Relaxed structures from a DFT study of an adlayer of NH3 on Ni/Si-terminated NiSi(111)

They can include metastable forms and reference structures, such as a clean host or a free molecule. Learned potentials proposed many of the starting structures, and made any amorphous part.

A slab (H15N5Ni42Si48), relaxed in rev-vdW-DF2 with the first 51 atoms held:
110
Lattice="12.2077 0 0 -3.6401 9.4845 0 0 0 25" pbc="T T F"
Si 10.925 0.632 6
Si 5.643 3.794 6
Si 0.36 6.955 6
Ni 10.224 2.833 6.214
Ni 4.942 5.995 6.214
Ni -0.341 9.156 6.214
Si 5.426 0.475 6.349
Si 0.144 3.637 6.349
Si 7.069 6.798 6.349
Si 1.746 1.488 6.425
Si 8.671 4.65 6.425
Si 3.389 7.811 6.425
Ni 3.874 2.291 6.56
Ni -1.409 5.453 6.56
Ni 5.516 8.614 6.56
Si 8.455 1.331 6.774
Si 3.172 4.492 6.774
Si -2.11 7.654 6.774
Ni 6.365 2.25 7.511
Ni 1.083 5.412 7.511
Ni 8.008 8.573 7.511
Ni -0.119 1.743 7.78
Ni 6.806 4.905 7.78
Ni 1.523 8.066 7.78
Si 9.998 2.662 8.517
Si 4.716 5.824 8.517
Si -0.567 8.985 8.517
Ni 2.372 1.702 8.731
Ni 9.297 4.863 8.731
Ni 4.015 8.025 8.731
Si 6.102 0.357 8.942
Si 4.499 2.505 8.866
Si 0.82 3.518 8.942
Si -0.783 5.667 8.866
Si 7.745 6.68 8.942
Si 6.142 8.828 8.866
Ni 8.229 1.16 9.077
Ni 2.947 4.321 9.077
Ni -2.336 7.483 9.077
Si 0.603 0.2 9.291
Si 7.528 3.361 9.291
Si 2.246 6.522 9.291
Ni 10.721 1.119 10.028
Ni 5.438 4.28 10.028
Ni 0.156 7.441 10.028
Ni 4.236 0.612 10.296
Ni -1.046 3.773 10.296
Ni 5.879 6.934 10.296
Si 2.147 1.531 11.033
Si 9.072 4.692 11.033
Si 3.789 7.854 11.033
Ni 6.706 0.565 11.274
Ni 1.421 3.731 11.281
Ni 8.335 6.885 11.285
Si 8.851 1.33 11.412
Si 5.174 2.389 11.438
Si 3.572 4.502 11.413
Si -0.133 5.554 11.449
Si -1.72 7.649 11.424
Si 6.808 8.708 11.447
Ni 0.376 0.002 11.587
Ni 7.312 3.171 11.61
Ni 2.02 6.324 11.582
Si -0.297 2.21 11.755
Si 6.617 5.363 11.756
Si 1.341 8.53 11.771
Ni 9.775 3.095 12.542
Ni 4.5 6.27 12.542
Ni -0.786 9.429 12.534
Ni 3.309 2.613 12.822
Ni 4.947 8.927 12.846
Ni -2.015 5.79 12.874
Si 6.566 0.224 13.653
Ni 5.757 2.459 13.671
Si 1.301 3.382 13.686
Ni 0.479 5.631 13.665
Ni 7.391 8.77 13.681
Ni -0.445 1.778 13.942
Ni 6.472 4.945 13.944
Si 2.604 6.323 13.918
Si 8.241 6.54 13.911
Si -2.687 9.425 13.913
Si 9.564 1.188 14.027
Si 7.891 3.133 13.979
Si 4.272 4.355 14.035
Ni 1.181 8.142 13.979
Si 4.198 0.889 14.115
Si -1.053 4.044 14.072
Si 5.839 7.196 14.142
Si -0.994 7.536 14.055
H 2.472 1.601 15.761
N 3.421 1.214 15.922
H 4.315 6.577 15.936
H 9.65 3.764 16.05
N 10.653 4.024 15.998
N 5.141 7.207 15.974
N 8.627 6.775 16.066
H -2.581 7.025 16.143
H 7.889 0.93 16.386
H 3.99 1.91 16.42
H -1.003 3.283 16.448
H 8.088 7.592 16.373
H 4.813 8.139 16.358
H 3.351 0.341 16.458
H -1.373 4.928 16.453
H 8.394 5.953 16.634
H 5.803 6.774 16.626
H 2.966 9.419 16.586
N 7.537 0.152 16.962
H 7.42 0.496 17.918

A slab (H15N5Ni42Si48), relaxed in rev-vdW-DF2 with the first 51 atoms held:
110
Lattice="12.2077 0 0 -3.6401 9.4845 0 0 0 25" pbc="T T F"
Si 10.925 0.632 6
Si 5.643 3.794 6
Si 0.36 6.955 6
Ni 10.224 2.833 6.214
Ni 4.942 5.995 6.214
Ni -0.341 9.156 6.214
Si 5.426 0.475 6.349
Si 0.144 3.637 6.349
Si 7.069 6.798 6.349
Si 1.746 1.488 6.425
Si 8.671 4.65 6.425
Si 3.389 7.811 6.425
Ni 3.874 2.291 6.56
Ni -1.409 5.453 6.56
Ni 5.516 8.614 6.56
Si 8.455 1.331 6.774
Si 3.172 4.492 6.774
Si -2.11 7.654 6.774
Ni 6.365 2.25 7.511
Ni 1.083 5.412 7.511
Ni 8.008 8.573 7.511
Ni -0.119 1.743 7.78
Ni 6.806 4.905 7.78
Ni 1.523 8.066 7.78
Si 9.998 2.662 8.517
Si 4.716 5.824 8.517
Si -0.567 8.985 8.517
Ni 2.372 1.702 8.731
Ni 9.297 4.863 8.731
Ni 4.015 8.025 8.731
Si 6.102 0.357 8.942
Si 4.499 2.505 8.866
Si 0.82 3.518 8.942
Si -0.783 5.667 8.866
Si 7.745 6.68 8.942
Si 6.142 8.828 8.866
Ni 8.229 1.16 9.077
Ni 2.947 4.321 9.077
Ni -2.336 7.483 9.077
Si 0.603 0.2 9.291
Si 7.528 3.361 9.291
Si 2.246 6.522 9.291
Ni 10.721 1.119 10.028
Ni 5.438 4.28 10.028
Ni 0.156 7.441 10.028
Ni 4.236 0.612 10.296
Ni -1.046 3.773 10.296
Ni 5.879 6.934 10.296
Si 2.147 1.531 11.033
Si 9.072 4.692 11.033
Si 3.789 7.854 11.033
Ni 6.693 0.562 11.284
Ni 1.424 3.727 11.272
Ni 8.345 6.893 11.283
Si 8.845 1.326 11.424
Si 5.165 2.385 11.447
Si 3.569 4.492 11.412
Si -0.109 5.551 11.438
Si -1.711 7.664 11.414
Si 6.793 8.716 11.449
Ni 0.378 0.001 11.582
Ni 7.301 3.163 11.586
Ni 2.029 6.332 11.61
Si -0.302 2.208 11.77
Si 6.627 5.371 11.755
Si 1.335 8.525 11.755
Ni 9.779 3.106 12.534
Ni 4.491 6.256 12.542
Ni -0.782 9.432 12.542
Ni 3.305 2.603 12.846
Ni -1.974 5.775 12.822
Ni 4.91 8.952 12.874
Si 1.283 3.387 13.647
Ni 5.749 2.448 13.682
Ni 0.472 5.621 13.672
Si 8.225 6.541 13.689
Ni 7.405 8.791 13.665
Si 0.963 -0.001 13.919
Si 6.599 0.217 13.909
Si 7.879 3.107 13.912
Ni 6.476 4.941 13.942
Ni 1.19 8.105 13.943
Ni -0.459 1.818 13.978
Si 4.278 4.349 14.031
Si 2.607 6.292 13.98
Si -1.01 7.517 14.035
Si 4.197 0.873 14.141
Si 9.572 1.214 14.056
Si -1.084 4.049 14.114
Si 5.872 7.206 14.072
H 9.446 4.853 15.767
H 2.703 0.217 15.948
N 10.347 4.362 15.922
N 3.506 0.877 15.975
H 4.361 6.937 16.047
N 5.366 7.191 15.997
N 6.986 0.458 16.071
H 7.986 0.705 16.145
H 6.451 1.28 16.372
H 3.146 1.8 16.352
H 10.174 3.468 16.401
H 2.496 4.064 16.398
H 5.552 8.095 16.45
H 1.259 3 16.543
H -1.237 4.962 16.475
H 5.912 6.448 16.451
H 4.185 0.478 16.63
H 3.112 9.126 16.646
N 2.167 3.26 16.95
H 2.005 3.58 17.908

A slab (H18N6Ni42Si48), relaxed in rev-vdW-DF2 with the first 51 atoms held:
114
Lattice="12.2077 0 0 -3.6401 9.4845 0 0 0 25" pbc="T T F"
Si 10.925 0.632 6
Si 5.643 3.794 6
Si 0.36 6.955 6
Ni 10.224 2.833 6.214
Ni 4.942 5.995 6.214
Ni -0.341 9.156 6.214
Si 5.426 0.475 6.349
Si 0.144 3.637 6.349
Si 7.069 6.798 6.349
Si 1.746 1.488 6.425
Si 8.671 4.65 6.425
Si 3.389 7.811 6.425
Ni 3.874 2.291 6.56
Ni -1.409 5.453 6.56
Ni 5.516 8.614 6.56
Si 8.455 1.331 6.774
Si 3.172 4.492 6.774
Si -2.11 7.654 6.774
Ni 6.365 2.25 7.511
Ni 1.083 5.412 7.511
Ni 8.008 8.573 7.511
Ni -0.119 1.743 7.78
Ni 6.806 4.905 7.78
Ni 1.523 8.066 7.78
Si 9.998 2.662 8.517
Si 4.716 5.824 8.517
Si -0.567 8.985 8.517
Ni 2.372 1.702 8.731
Ni 9.297 4.863 8.731
Ni 4.015 8.025 8.731
Si 6.102 0.357 8.942
Si 4.499 2.505 8.866
Si 0.82 3.518 8.942
Si -0.783 5.667 8.866
Si 7.745 6.68 8.942
Si 6.142 8.828 8.866
Ni 8.229 1.16 9.077
Ni 2.947 4.321 9.077
Ni -2.336 7.483 9.077
Si 0.603 0.2 9.291
Si 7.528 3.361 9.291
Si 2.246 6.522 9.291
Ni 10.721 1.119 10.028
Ni 5.438 4.28 10.028
Ni 0.156 7.441 10.028
Ni 4.236 0.612 10.296
Ni -1.046 3.773 10.296
Ni 5.879 6.934 10.296
Si 2.147 1.531 11.033
Si 9.072 4.692 11.033
Si 3.789 7.854 11.033
Ni 6.706 0.566 11.284
Ni 1.421 3.728 11.271
Ni 8.336 6.887 11.279
Si 8.851 1.334 11.404
Si 5.168 2.388 11.444
Si 3.571 4.49 11.421
Si -1.718 7.651 11.429
Si 6.817 8.712 11.435
Si -0.135 5.555 11.451
Ni 0.388 0.003 11.59
Ni 7.309 3.168 11.604
Ni 2.02 6.325 11.589
Si -0.303 2.206 11.753
Si 6.624 5.361 11.755
Si 1.343 8.533 11.754
Ni 9.774 3.097 12.534
Ni 4.502 6.264 12.527
Ni -0.783 9.423 12.564
Ni 4.953 8.93 12.823
Ni 3.31 2.606 12.854
Ni -2.021 5.789 12.88
Si 1.278 3.356 13.641
Si 6.585 0.228 13.688
Ni 5.767 2.464 13.668
Ni 0.477 5.608 13.667
Ni 7.403 8.774 13.659
Ni -0.47 1.78 13.946
Ni 6.473 4.958 13.949
Si 2.613 6.255 13.924
Si 8.251 6.561 13.939
Ni 1.214 8.092 13.933
Si -2.677 9.46 13.939
Si 9.541 1.196 14.013
Si 7.895 3.152 13.971
Si 4.23 0.88 14.124
Si -1.066 4.039 14.083
Si 4.284 4.359 14.062
Si 5.847 7.193 14.101
Si -0.985 7.512 14.057
H 4.243 8.012 15.796
N 5.087 7.422 15.912
N 3.785 0.833 16.015
H 9.604 3.746 16.029
N 10.603 4.032 16.006
N 8.574 6.664 16.035
H -2.651 6.96 16.158
H -0.437 9.473 16.153
H 11.012 0.195 16.343
H 4.802 6.502 16.277
H 3.274 1.679 16.401
H 1.356 2.74 16.362
H 2.525 3.884 16.439
H 4.662 0.697 16.531
H -1.054 3.306 16.48
H -1.457 4.943 16.459
H 8.39 5.752 16.465
H 7.971 7.374 16.478
H 5.755 7.892 16.553
N 2.17 3.044 16.916
N 7.145 9.256 17.263
H 10.063 0.372 17.674
H 1.846 3.321 17.846
H 7.977 9.361 17.852

A slab (H18N6Ni42Si48), relaxed in rev-vdW-DF2 with the first 51 atoms held:
114
Lattice="12.2077 0 0 -3.6401 9.4845 0 0 0 25" pbc="T T F"
Si 10.925 0.632 6
Si 5.643 3.794 6
Si 0.36 6.955 6
Ni 10.224 2.833 6.214
Ni 4.942 5.995 6.214
Ni -0.341 9.156 6.214
Si 5.426 0.475 6.349
Si 0.144 3.637 6.349
Si 7.069 6.798 6.349
Si 1.746 1.488 6.425
Si 8.671 4.65 6.425
Si 3.389 7.811 6.425
Ni 3.874 2.291 6.56
Ni -1.409 5.453 6.56
Ni 5.516 8.614 6.56
Si 8.455 1.331 6.774
Si 3.172 4.492 6.774
Si -2.11 7.654 6.774
Ni 6.365 2.25 7.511
Ni 1.083 5.412 7.511
Ni 8.008 8.573 7.511
Ni -0.119 1.743 7.78
Ni 6.806 4.905 7.78
Ni 1.523 8.066 7.78
Si 9.998 2.662 8.517
Si 4.716 5.824 8.517
Si -0.567 8.985 8.517
Ni 2.372 1.702 8.731
Ni 9.297 4.863 8.731
Ni 4.015 8.025 8.731
Si 6.102 0.357 8.942
Si 4.499 2.505 8.866
Si 0.82 3.518 8.942
Si -0.783 5.667 8.866
Si 7.745 6.68 8.942
Si 6.142 8.828 8.866
Ni 8.229 1.16 9.077
Ni 2.947 4.321 9.077
Ni -2.336 7.483 9.077
Si 0.603 0.2 9.291
Si 7.528 3.361 9.291
Si 2.246 6.522 9.291
Ni 10.721 1.119 10.028
Ni 5.438 4.28 10.028
Ni 0.156 7.441 10.028
Ni 4.236 0.612 10.296
Ni -1.046 3.773 10.296
Ni 5.879 6.934 10.296
Si 2.147 1.531 11.033
Si 9.072 4.692 11.033
Si 3.789 7.854 11.033
Ni 6.702 0.565 11.284
Ni 1.413 3.731 11.295
Ni 8.339 6.892 11.273
Si 8.848 1.335 11.412
Si 5.166 2.39 11.446
Si 3.559 4.516 11.385
Si -1.716 7.654 11.423
Si 6.804 8.712 11.435
Si -0.142 5.552 11.458
Ni 2.005 6.32 11.548
Ni 0.376 0.005 11.575
Ni 7.304 3.171 11.616
Si -0.308 2.208 11.758
Si 6.63 5.37 11.769
Si 1.338 8.534 11.767
Ni -0.789 9.442 12.537
Ni 9.762 3.098 12.559
Ni 4.471 6.259 12.622
Ni 3.306 2.64 12.85
Ni 4.937 8.922 12.83
Ni -2.015 5.792 12.874
Si 6.564 0.24 13.683
Ni 5.752 2.478 13.704
Si 1.282 3.37 13.703
Ni 0.48 5.636 13.687
Ni 7.394 8.783 13.65
Si 2.557 6.48 13.808
Ni -0.47 1.784 13.944
Si 8.245 6.555 13.889
Si -2.697 9.451 13.9
Si 9.537 1.19 14.032
Si 7.879 3.175 13.997
Si 4.324 4.327 14.011
Ni 6.481 4.986 13.979
Ni 1.127 8.202 13.976
Si 4.174 0.929 14.129
Si -1.066 4.052 14.089
Si -1.027 7.545 14.055
Si 5.853 7.22 14.157
H 2.497 1.562 15.94
N 3.343 0.963 15.958
H 2.804 3.916 16.018
N 10.629 3.958 16.018
N 3.736 4.362 15.971
N 8.634 6.698 16.018
N 5.223 7.729 16
H 5.238 8.764 15.993
H 9.637 3.65 16.052
H -2.555 6.825 16.137
H -0.594 9.469 16.125
H 4.261 7.421 16.251
H -0.999 3.217 16.434
H 3.633 5.311 16.365
H 8.183 7.555 16.359
H 2.067 7.662 16.354
H 4.431 3.835 16.517
H -1.445 4.841 16.527
H 8.277 5.874 16.514
H 3.993 1.255 16.697
H 5.853 7.394 16.738
N 2.442 7.129 17.163
H 1.738 6.399 17.323
H 2.417 7.746 17.982

A slab (H18N6Ni42Si48), relaxed in rev-vdW-DF2 with the first 51 atoms held:
114
Lattice="12.2077 0 0 -3.6401 9.4845 0 0 0 25" pbc="T T F"
Si 10.925 0.632 6
Si 5.643 3.794 6
Si 0.36 6.955 6
Ni 10.224 2.833 6.214
Ni 4.942 5.995 6.214
Ni -0.341 9.156 6.214
Si 5.426 0.475 6.349
Si 0.144 3.637 6.349
Si 7.069 6.798 6.349
Si 1.746 1.488 6.425
Si 8.671 4.65 6.425
Si 3.389 7.811 6.425
Ni 3.874 2.291 6.56
Ni -1.409 5.453 6.56
Ni 5.516 8.614 6.56
Si 8.455 1.331 6.774
Si 3.172 4.492 6.774
Si -2.11 7.654 6.774
Ni 6.365 2.25 7.511
Ni 1.083 5.412 7.511
Ni 8.008 8.573 7.511
Ni -0.119 1.743 7.78
Ni 6.806 4.905 7.78
Ni 1.523 8.066 7.78
Si 9.998 2.662 8.517
Si 4.716 5.824 8.517
Si -0.567 8.985 8.517
Ni 2.372 1.702 8.731
Ni 9.297 4.863 8.731
Ni 4.015 8.025 8.731
Si 6.102 0.357 8.942
Si 4.499 2.505 8.866
Si 0.82 3.518 8.942
Si -0.783 5.667 8.866
Si 7.745 6.68 8.942
Si 6.142 8.828 8.866
Ni 8.229 1.16 9.077
Ni 2.947 4.321 9.077
Ni -2.336 7.483 9.077
Si 0.603 0.2 9.291
Si 7.528 3.361 9.291
Si 2.246 6.522 9.291
Ni 10.721 1.119 10.028
Ni 5.438 4.28 10.028
Ni 0.156 7.441 10.028
Ni 4.236 0.612 10.296
Ni -1.046 3.773 10.296
Ni 5.879 6.934 10.296
Si 2.147 1.531 11.033
Si 9.072 4.692 11.033
Si 3.789 7.854 11.033
Ni 1.422 3.696 11.23
Ni 6.714 0.582 11.275
Ni 8.336 6.893 11.311
Si 8.864 1.368 11.406
Si 5.165 2.39 11.445
Si 3.561 4.501 11.401
Si -1.699 7.644 11.424
Si 6.819 8.718 11.401
Ni -3.252 9.476 11.543
Ni 7.309 3.158 11.561
Si -0.115 5.497 11.605
Ni 2.002 6.315 11.587
Si 6.617 5.36 11.749
Si 1.356 8.539 11.766
Si -0.371 2.208 11.871
Ni 4.496 6.278 12.513
Ni -0.769 9.462 12.507
Ni 9.708 3.131 12.684
Ni 3.283 2.645 12.822
Ni 4.948 8.905 12.75
Ni -2.021 5.816 12.894
Si 1.212 3.452 13.581
Ni 7.41 8.757 13.614
Si 6.624 0.351 13.678
Ni 5.757 2.559 13.687
Si 0.945 0.023 13.838
Si 2.624 6.438 13.847
Ni 6.338 5.057 13.946
Ni 0.445 5.693 13.911
Si 8.203 6.507 13.926
Si 9.534 1.104 13.957
Si 7.843 3.382 14.005
Si -0.991 7.644 14.031
Ni 1.214 8.248 13.989
Si 4.221 0.956 14.093
Ni -0.477 1.883 14.128
Si 4.167 4.419 14.075
Si 5.808 7.26 14.133
Si -1.281 4.172 14.385
H 3.919 7.746 15.699
N 3.507 1.196 15.927
N 8.771 6.57 15.922
N 4.943 7.672 15.886
H 2.743 0.505 16.039
H 3.141 2.158 16.012
N 8.178 3.238 16.012
N 0.759 5.671 16.09
H 9.467 5.813 16.07
H 9.25 7.473 16.055
H 9.14 3.596 16.213
H 5.285 8.594 16.199
N -0.437 1.756 16.27
H 8.132 2.24 16.26
H 1.666 5.243 16.313
H 0.762 6.649 16.406
H 7.453 3.772 16.51
H 11.227 0.931 16.553
H 4.229 1.021 16.634
H 0.002 5.15 16.557
H 7.991 6.475 16.582
H 5.099 6.953 16.601
H 0.503 1.678 16.674
H -0.884 2.606 16.651

A slab (H18N6Ni42Si48), relaxed in rev-vdW-DF2 with the first 51 atoms held:
114
Lattice="12.2077 0 0 -3.6401 9.4845 0 0 0 25" pbc="T T F"
Si 10.925 0.632 6
Si 5.643 3.794 6
Si 0.36 6.955 6
Ni 10.224 2.833 6.214
Ni 4.942 5.995 6.214
Ni -0.341 9.156 6.214
Si 5.426 0.475 6.349
Si 0.144 3.637 6.349
Si 7.069 6.798 6.349
Si 1.746 1.488 6.425
Si 8.671 4.65 6.425
Si 3.389 7.811 6.425
Ni 3.874 2.291 6.56
Ni -1.409 5.453 6.56
Ni 5.516 8.614 6.56
Si 8.455 1.331 6.774
Si 3.172 4.492 6.774
Si -2.11 7.654 6.774
Ni 6.365 2.25 7.511
Ni 1.083 5.412 7.511
Ni 8.008 8.573 7.511
Ni -0.119 1.743 7.78
Ni 6.806 4.905 7.78
Ni 1.523 8.066 7.78
Si 9.998 2.662 8.517
Si 4.716 5.824 8.517
Si -0.567 8.985 8.517
Ni 2.372 1.702 8.731
Ni 9.297 4.863 8.731
Ni 4.015 8.025 8.731
Si 6.102 0.357 8.942
Si 4.499 2.505 8.866
Si 0.82 3.518 8.942
Si -0.783 5.667 8.866
Si 7.745 6.68 8.942
Si 6.142 8.828 8.866
Ni 8.229 1.16 9.077
Ni 2.947 4.321 9.077
Ni -2.336 7.483 9.077
Si 0.603 0.2 9.291
Si 7.528 3.361 9.291
Si 2.246 6.522 9.291
Ni 10.721 1.119 10.028
Ni 5.438 4.28 10.028
Ni 0.156 7.441 10.028
Ni 4.236 0.612 10.296
Ni -1.046 3.773 10.296
Ni 5.879 6.934 10.296
Si 2.147 1.531 11.033
Si 9.072 4.692 11.033
Si 3.789 7.854 11.033
Ni 1.431 3.707 11.223
Ni 6.707 0.576 11.281
Ni 8.329 6.896 11.288
Si 8.851 1.365 11.398
Si 3.569 4.511 11.413
Si -1.711 7.658 11.406
Si 6.808 8.715 11.429
Si 5.165 2.393 11.461
Si -0.125 5.519 11.492
Ni 7.308 3.176 11.608
Ni 2.011 6.328 11.584
Ni -3.256 9.473 11.554
Si 6.61 5.367 11.756
Si 1.343 8.538 11.766
Si -0.327 2.208 11.86
Ni -0.789 9.45 12.537
Ni 9.795 3.139 12.57
Ni 4.487 6.283 12.553
Ni 3.272 2.64 12.836
Ni -2.03 5.801 12.822
Ni 4.939 8.92 12.812
Si 1.213 3.485 13.576
Si 6.564 0.235 13.679
Ni 5.777 2.491 13.689
Ni 0.411 5.679 13.719
Ni 7.397 8.766 13.652
Si 0.932 0.011 13.875
Si 9.545 1.195 13.902
Ni 6.426 4.988 13.944
Si 2.555 6.315 13.928
Si 8.239 6.529 13.929
Si 7.922 3.26 13.987
Si 4.238 4.377 14.029
Si -1.024 7.559 13.994
Ni 1.165 8.167 13.961
Si 4.192 0.943 14.125
Ni -0.475 1.902 14.124
Si 5.829 7.23 14.159
Si -1.255 4.213 14.389
H 4.047 7.119 15.823
N 8.769 6.389 15.904
N 5.043 7.397 15.949
N 3.521 1.008 15.972
H 9.424 5.579 15.963
H 2.86 0.215 16.053
N -0.484 1.808 16.242
H 3.026 1.894 16.237
H 9.268 7.242 16.19
H 8.249 1.163 16.287
H 3.003 4.104 16.438
H 5.044 8.363 16.372
H 11.435 0.865 16.523
H 1.387 4.057 16.483
H 7.969 6.207 16.518
H 4.295 0.845 16.625
H 0.443 2.014 16.633
H 11.058 2.506 16.605
H 5.456 6.724 16.604
N 2.219 3.622 16.907
N 8.262 0.584 17.143
H 7.301 0.579 17.498
H 8.827 1.093 17.828
H 2.236 3.912 17.889

A slab (H24N8Ni42Si48), relaxed in rev-vdW-DF2 with the first 51 atoms held:
122
Lattice="12.2077 0 0 -3.6401 9.4845 0 0 0 25" pbc="T T F"
Si 10.925 0.632 6
Si 5.643 3.794 6
Si 0.36 6.955 6
Ni 10.224 2.833 6.214
Ni 4.942 5.995 6.214
Ni -0.341 9.156 6.214
Si 5.426 0.475 6.349
Si 0.144 3.637 6.349
Si 7.069 6.798 6.349
Si 1.746 1.488 6.425
Si 8.671 4.65 6.425
Si 3.389 7.811 6.425
Ni 3.874 2.291 6.56
Ni -1.409 5.453 6.56
Ni 5.516 8.614 6.56
Si 8.455 1.331 6.774
Si 3.172 4.492 6.774
Si -2.11 7.654 6.774
Ni 6.365 2.25 7.511
Ni 1.083 5.412 7.511
Ni 8.008 8.573 7.511
Ni -0.119 1.743 7.78
Ni 6.806 4.905 7.78
Ni 1.523 8.066 7.78
Si 9.998 2.662 8.517
Si 4.716 5.824 8.517
Si -0.567 8.985 8.517
Ni 2.372 1.702 8.731
Ni 9.297 4.863 8.731
Ni 4.015 8.025 8.731
Si 6.102 0.357 8.942
Si 4.499 2.505 8.866
Si 0.82 3.518 8.942
Si -0.783 5.667 8.866
Si 7.745 6.68 8.942
Si 6.142 8.828 8.866
Ni 8.229 1.16 9.077
Ni 2.947 4.321 9.077
Ni -2.336 7.483 9.077
Si 0.603 0.2 9.291
Si 7.528 3.361 9.291
Si 2.246 6.522 9.291
Ni 10.721 1.119 10.028
Ni 5.438 4.28 10.028
Ni 0.156 7.441 10.028
Ni 4.236 0.612 10.296
Ni -1.046 3.773 10.296
Ni 5.879 6.934 10.296
Si 2.147 1.531 11.033
Si 9.072 4.692 11.033
Si 3.789 7.854 11.033
Ni 6.718 0.588 11.269
Ni 1.422 3.706 11.251
Ni 8.335 6.9 11.292
Si 8.87 1.388 11.415
Si 3.556 4.521 11.379
Si -1.71 7.663 11.414
Si 6.816 8.72 11.405
Ni 0.384 0.003 11.547
Si 5.162 2.392 11.466
Si -0.13 5.527 11.473
Ni 7.307 3.172 11.587
Ni 2.013 6.339 11.569
Si 6.609 5.373 11.756
Si 1.35 8.549 11.767
Si -0.364 2.22 11.881
Ni -0.777 9.465 12.518
Ni 4.462 6.264 12.606
Ni 9.728 3.155 12.71
Ni -2.023 5.808 12.841
Ni 4.946 8.896 12.754
Ni 3.286 2.661 12.865
Si 6.598 0.296 13.64
Si 1.237 3.499 13.623
Ni 7.412 8.775 13.616
Ni 5.761 2.526 13.741
Ni 0.437 5.717 13.671
Si 0.942 0.031 13.842
Si 9.527 1.133 13.931
Si 2.549 6.422 13.882
Si 8.222 6.509 13.902
Ni 6.38 5.04 13.955
Si -1.007 7.585 14
Ni 1.172 8.227 13.981
Si 4.189 0.948 14.123
Ni -0.472 1.899 14.133
Si 7.857 3.317 14.083
Si 4.211 4.353 14.073
Si 5.842 7.261 14.161
Si -1.154 4.239 14.402
H 3.939 7.614 15.771
N 3.308 0.979 15.933
N 8.8 6.588 15.904
N 4.955 7.823 15.886
H 5.064 8.854 15.935
H 2.784 0.081 15.963
H 2.631 1.758 15.978
H 9.227 7.518 16.033
N 8.336 3.34 16.055
H 9.346 3.611 16.128
N 3.916 4.367 16.094
H 9.536 5.874 16.064
H 6.27 1.407 16.286
N -0.533 1.729 16.289
H 4.208 3.447 16.447
H 4.633 5.024 16.432
H 10.803 1.237 16.527
H 8.168 2.418 16.495
H 7.744 4.042 16.518
H 2.97 4.642 16.479
H 0.553 4.947 16.574
H 8.016 6.457 16.555
H 3.973 1.006 16.716
H 0.244 1.186 16.684
H -0.56 2.665 16.722
H 1.363 6.336 16.691
H 5.311 7.396 16.749
N 1.317 5.395 17.106
N 6.631 1.106 17.209
H 6.365 0.123 17.32
H 6.159 1.645 17.941
H 0.99 5.5 18.072

A slab (H24N8Ni42Si48), relaxed in rev-vdW-DF2 with the first 51 atoms held:
122
Lattice="12.2077 0 0 -3.6401 9.4845 0 0 0 25" pbc="T T F"
Si 10.925 0.632 6
Si 5.643 3.794 6
Si 0.36 6.955 6
Ni 10.224 2.833 6.214
Ni 4.942 5.995 6.214
Ni -0.341 9.156 6.214
Si 5.426 0.475 6.349
Si 0.144 3.637 6.349
Si 7.069 6.798 6.349
Si 1.746 1.488 6.425
Si 8.671 4.65 6.425
Si 3.389 7.811 6.425
Ni 3.874 2.291 6.56
Ni -1.409 5.453 6.56
Ni 5.516 8.614 6.56
Si 8.455 1.331 6.774
Si 3.172 4.492 6.774
Si -2.11 7.654 6.774
Ni 6.365 2.25 7.511
Ni 1.083 5.412 7.511
Ni 8.008 8.573 7.511
Ni -0.119 1.743 7.78
Ni 6.806 4.905 7.78
Ni 1.523 8.066 7.78
Si 9.998 2.662 8.517
Si 4.716 5.824 8.517
Si -0.567 8.985 8.517
Ni 2.372 1.702 8.731
Ni 9.297 4.863 8.731
Ni 4.015 8.025 8.731
Si 6.102 0.357 8.942
Si 4.499 2.505 8.866
Si 0.82 3.518 8.942
Si -0.783 5.667 8.866
Si 7.745 6.68 8.942
Si 6.142 8.828 8.866
Ni 8.229 1.16 9.077
Ni 2.947 4.321 9.077
Ni -2.336 7.483 9.077
Si 0.603 0.2 9.291
Si 7.528 3.361 9.291
Si 2.246 6.522 9.291
Ni 10.721 1.119 10.028
Ni 5.438 4.28 10.028
Ni 0.156 7.441 10.028
Ni 4.236 0.612 10.296
Ni -1.046 3.773 10.296
Ni 5.879 6.934 10.296
Si 2.147 1.531 11.033
Si 9.072 4.692 11.033
Si 3.789 7.854 11.033
Ni 1.424 3.707 11.249
Ni 6.717 0.589 11.276
Ni 8.332 6.9 11.302
Si 8.871 1.381 11.424
Si 3.558 4.525 11.38
Si -1.71 7.66 11.414
Si 6.813 8.721 11.402
Ni 0.385 0.001 11.544
Si 5.163 2.393 11.462
Si -0.129 5.527 11.472
Ni 7.311 3.166 11.578
Ni 2.014 6.34 11.571
Si 6.602 5.369 11.761
Si 1.353 8.55 11.768
Si -0.361 2.218 11.88
Ni -0.774 9.464 12.516
Ni 4.457 6.267 12.607
Ni 9.728 3.144 12.716
Ni -2.025 5.803 12.841
Ni 4.943 8.9 12.754
Ni 3.289 2.664 12.856
Si 1.244 3.503 13.619
Ni 7.418 8.767 13.605
Si 6.597 0.309 13.662
Ni 5.768 2.534 13.73
Ni 0.438 5.721 13.669
Si 0.946 0.025 13.835
Si 2.55 6.42 13.887
Si 8.214 6.502 13.894
Si 9.538 1.114 13.961
Si 7.854 3.388 14.043
Ni 6.355 5.06 13.965
Si -1.007 7.585 13.999
Ni 1.173 8.229 13.98
Si 4.179 0.953 14.124
Ni -0.46 1.897 14.133
Si 4.198 4.347 14.095
Si 5.829 7.273 14.167
Si -1.145 4.239 14.395
H 3.928 7.675 15.78
N 3.326 1.036 15.906
H 2.592 1.762 15.87
N 8.782 6.594 15.899
N 4.951 7.852 15.89
H 5.1 8.881 15.925
H 2.876 0.114 16.039
N 8.394 3.361 16.017
H 9.163 7.542 16.037
H 9.378 3.74 16.064
N 3.904 4.355 16.117
H 9.548 5.914 16.064
N -0.509 1.736 16.283
H 8.414 2.382 16.337
H 6.144 1.728 16.355
H 4.601 5.04 16.439
H 10.878 1.158 16.513
H 4.21 3.455 16.509
H 2.953 4.624 16.491
H 7.996 6.422 16.538
H 7.745 3.926 16.581
H 0.532 4.942 16.573
H 4.026 1.214 16.66
H 0.315 1.291 16.705
H -0.64 2.672 16.695
H 1.347 6.327 16.707
H 5.297 7.417 16.754
N 1.295 5.382 17.112
N 5.822 1.47 17.307
H 6.129 0.503 17.457
H 6.313 2.056 17.987
H 0.967 5.48 18.078
